Relaxed structures: P42/nmc ZrO2(100) on Fm-3m Li3Sb(110)

3 cells of ZrO2(100) on 2 of Li3Sb(110), with [011] along [001]; the film is strained by +4.8% and +2.4% in the plane and −2.8% along its normal. The learned potential PET-MAD placed the film on the substrate, for up to three pairs of terminations. DFT then relaxed up to 6 Å on each side of the interface, with the rest of the substrate held and the rest of the film rigid, and the same atoms of each slab alone.

The interface (60 Li, 66 O, 20 Sb and 33 Zr atoms), relaxed in r2SCAN+rVV10:
179
Lattice="0 6.5257 0 -9.2287 0 0 0 0 53.76" pbc="T T F"
Li -9.223 1.407 6.531
Li -4.608 1.407 6.531
Li -9.222 5.12 6.538
Li -4.608 5.12 6.538
Sb -6.916 0.004 6.591
Sb -2.302 0.004 6.591
Li -6.914 3.261 6.861
Li -2.3 3.261 6.861
Sb -9.227 3.265 8.764
Sb -4.613 3.265 8.764
Li -4.617 0 8.873
Li -0.003 0 8.873
Li -6.92 1.572 8.892
Li -2.306 1.572 8.892
Li -6.921 4.956 8.89
Li -2.307 4.956 8.89
Sb -6.921 0 11.156
Sb -2.307 0 11.156
Li -4.614 1.631 11.156
Li 0 1.631 11.156
Li -6.921 3.263 11.156
Li -2.307 3.263 11.156
Li -4.614 4.894 11.156
Li 0 4.894 11.156
Li -4.614 0 13.464
Li 0 0 13.464
Li -6.921 1.631 13.464
Li -2.307 1.631 13.464
Sb -4.614 3.263 13.464
Sb 0 3.263 13.464
Li -6.921 4.894 13.464
Li -2.307 4.894 13.464
Sb -6.921 0 15.771
Sb -2.307 0 15.771
Li -4.614 1.631 15.771
Li 0 1.631 15.771
Li -6.921 3.263 15.771
Li -2.307 3.263 15.771
Li -4.614 4.894 15.771
Li 0 4.894 15.771
Li -4.614 0 18.078
Li 0 0 18.078
Li -6.921 1.631 18.078
Li -2.307 1.631 18.078
Sb -4.614 3.263 18.078
Sb 0 3.263 18.078
Li -6.921 4.894 18.078
Li -2.307 4.894 18.078
Sb -6.921 0 20.385
Sb -2.307 0 20.385
Li -4.614 1.631 20.385
Li 0 1.631 20.385
Li -6.921 3.263 20.385
Li -2.307 3.263 20.385
Li -4.614 4.894 20.385
Li 0 4.894 20.385
Li -4.614 0 22.692
Li 0 0 22.692
Li -6.921 1.631 22.692
Li -2.307 1.631 22.692
Sb -4.614 3.263 22.692
Sb 0 3.263 22.692
Li -6.921 4.894 22.692
Li -2.307 4.894 22.692
Li -9.113 4.85 24.785
Li -0.091 1.653 24.907
Li -4.593 1.53 24.995
Li -4.771 4.951 25.032
Sb -2.308 6.476 24.993
Sb -7.009 0.037 25.131
Li -2.345 3.69 25.192
Li -6.952 2.882 25.351
Li -2.401 1.734 26.918
Li -0.251 6.206 26.878
Sb -0.07 3.402 27.096
Sb -4.666 3.189 27.19
Li -6.896 4.782 27.307
Li -4.948 5.877 28.167
Li -7.992 1.536 28.471
Li -2.295 3.744 28.62
O -6.51 5.271 29.309
O -4.252 0.263 29.662
O -9.172 0.561 29.688
Zr -8.367 4.418 29.807
Zr -5.029 2.186 29.863
O -7.248 2.629 29.884
O -1.362 4.891 29.868
O -2.813 2.418 30.025
Zr -2.083 0.296 30.133
Zr -5.477 5.624 31.175
Zr -8.292 1.354 31.391
O -0.025 3.304 31.441
O -4.834 3.522 31.36
O -6.057 1.071 31.495
Zr -2.107 3.711 31.522
O -7.712 5.502 31.468
O -3.131 5.608 31.619
O -1.359 1.105 31.767
O -2.834 2.905 33.23
O -5.789 5.057 33.204
O -8.616 0.56 33.264
Zr -5.253 2.547 33.281
O -7.303 2.854 33.259
Zr -8.274 4.724 33.296
O -1.156 4.966 33.27
Zr -2.293 0.267 33.376
O -4.234 0.749 33.484
O -6.165 1.2 35.008
O -1.541 1.212 35.009
Zr -8.263 1.496 35.009
O -4.617 3.387 35.009
O -0.012 3.375 35.008
Zr -2.111 3.671 35.009
O -7.693 5.562 35.009
O -3.088 5.551 35.008
Zr -5.187 5.847 35.009
Zr -2.154 0.344 36.758
O -8.87 0.624 36.756
O -4.25 0.638 36.755
Zr -5.23 2.519 36.758
O -7.327 2.813 36.755
O -2.717 2.799 36.756
Zr -8.306 4.695 36.758
O -5.793 4.974 36.756
O -1.174 4.988 36.755
O -6.165 1.2 38.503
O -1.541 1.212 38.504
Zr -8.263 1.496 38.505
O -4.617 3.387 38.504
O -0.012 3.375 38.503
Zr -2.111 3.671 38.505
O -7.693 5.562 38.504
O -3.088 5.551 38.503
Zr -5.187 5.847 38.505
Zr -2.154 0.344 40.254
O -8.87 0.624 40.252
O -4.25 0.638 40.251
Zr -5.23 2.519 40.254
O -7.327 2.813 40.251
O -2.717 2.799 40.252
Zr -8.306 4.695 40.254
O -5.793 4.974 40.252
O -1.174 4.988 40.251
O -6.165 1.2 41.999
O -1.541 1.212 42
Zr -8.263 1.496 42
O -4.617 3.387 42
O -0.012 3.375 41.999
Zr -2.111 3.671 42
O -7.693 5.562 42
O -3.088 5.551 41.999
Zr -5.187 5.847 42
Zr -2.226 0.317 43.628
O -4.24 0.698 43.603
Zr -5.303 2.493 43.628
O -7.316 2.873 43.603
Zr -8.379 4.668 43.628
O -1.163 5.048 43.603
O -8.809 0.638 43.789
O -2.656 2.813 43.789
O -5.732 4.988 43.789
O -1.624 1.018 45.503
O -4.7 3.193 45.503
O -7.776 5.368 45.503
O -6.329 1.009 45.556
O -0.176 3.184 45.556
O -3.252 5.359 45.556
Zr -8.519 1.139 45.805
Zr -2.367 3.314 45.805
Zr -5.443 5.489 45.805
Zr -2.451 0.019 47.002
Zr -5.527 2.194 47.002
Zr -8.603 4.369 47.002
O -9.225 0 47.295
O -4.577 0.227 47.3
O -3.073 2.175 47.295
O -7.653 2.402 47.3
O -6.149 4.35 47.295
O -1.501 4.577 47.3

The strained slab of P42/nmc ZrO2(100) alone (66 O and 33 Zr atoms), relaxed in r2SCAN+rVV10:
99
Lattice="0 6.5257 0 -9.2287 0 0 0 0 30.72" pbc="T T F"
O -4.237 0.352 6.616
O -0.117 0.552 6.597
O -7.31 2.53 6.62
O -3.188 2.717 6.587
O -1.159 4.708 6.618
O -6.269 4.899 6.591
Zr -2.126 0.013 6.86
Zr -5.2 2.182 6.857
Zr -8.279 4.36 6.86
Zr -8.292 1.234 8.149
Zr -2.146 3.407 8.143
Zr -5.219 5.581 8.144
O -6.125 0.996 8.326
O -9.206 3.172 8.326
O -3.051 5.348 8.326
O -1.832 1.192 8.411
O -4.896 3.364 8.405
O -7.976 5.54 8.41
O -8.986 0.768 10.068
O -2.833 2.946 10.067
O -5.905 5.114 10.067
Zr -2.086 0.201 10.206
O -4.173 0.605 10.202
Zr -5.16 2.379 10.204
O -7.249 2.777 10.195
Zr -8.238 4.552 10.205
O -1.095 4.954 10.201
O -6.175 1.181 11.855
O -1.552 1.193 11.856
Zr -8.274 1.477 11.856
O -4.628 3.368 11.856
O -0.023 3.356 11.855
Zr -2.121 3.653 11.856
O -7.704 5.543 11.856
O -3.099 5.532 11.855
Zr -5.197 5.828 11.856
Zr -2.164 0.326 13.605
O -8.88 0.605 13.603
O -4.261 0.619 13.602
Zr -5.241 2.501 13.605
O -7.337 2.794 13.602
O -2.728 2.78 13.603
Zr -8.317 4.676 13.605
O -5.804 4.955 13.603
O -1.185 4.97 13.602
O -6.175 1.181 15.35
O -1.552 1.193 15.351
Zr -8.274 1.477 15.351
O -4.628 3.368 15.351
O -0.023 3.356 15.35
Zr -2.121 3.653 15.351
O -7.704 5.543 15.351
O -3.099 5.532 15.35
Zr -5.197 5.828 15.351
Zr -2.164 0.326 17.1
O -8.88 0.605 17.099
O -4.261 0.619 17.098
Zr -5.241 2.501 17.1
O -7.337 2.794 17.098
O -2.728 2.78 17.099
Zr -8.317 4.676 17.1
O -5.804 4.955 17.099
O -1.185 4.97 17.098
O -6.175 1.181 18.846
O -1.552 1.193 18.847
Zr -8.274 1.477 18.847
O -4.628 3.368 18.847
O -0.023 3.356 18.846
Zr -2.121 3.653 18.847
O -7.704 5.543 18.847
O -3.099 5.532 18.846
Zr -5.197 5.828 18.847
O -4.25 0.679 20.45
O -7.327 2.854 20.45
O -1.174 5.029 20.45
Zr -2.237 0.299 20.475
Zr -5.313 2.474 20.475
Zr -8.389 4.649 20.475
O -8.819 0.619 20.636
O -2.667 2.794 20.636
O -5.743 4.97 20.636
O -1.634 0.999 22.349
O -4.71 3.174 22.349
O -7.787 5.349 22.349
O -6.339 0.99 22.402
O -0.187 3.165 22.402
O -3.263 5.34 22.402
Zr -8.53 1.12 22.652
Zr -2.377 3.296 22.652
Zr -5.454 5.471 22.652
Zr -2.461 0 23.849
Zr -5.537 2.175 23.849
Zr -8.614 4.351 23.849
O -4.588 0.208 24.147
O -3.084 2.156 24.142
O -7.664 2.383 24.147
O -6.16 4.332 24.142
O -1.512 4.558 24.147
O -0.007 6.507 24.142
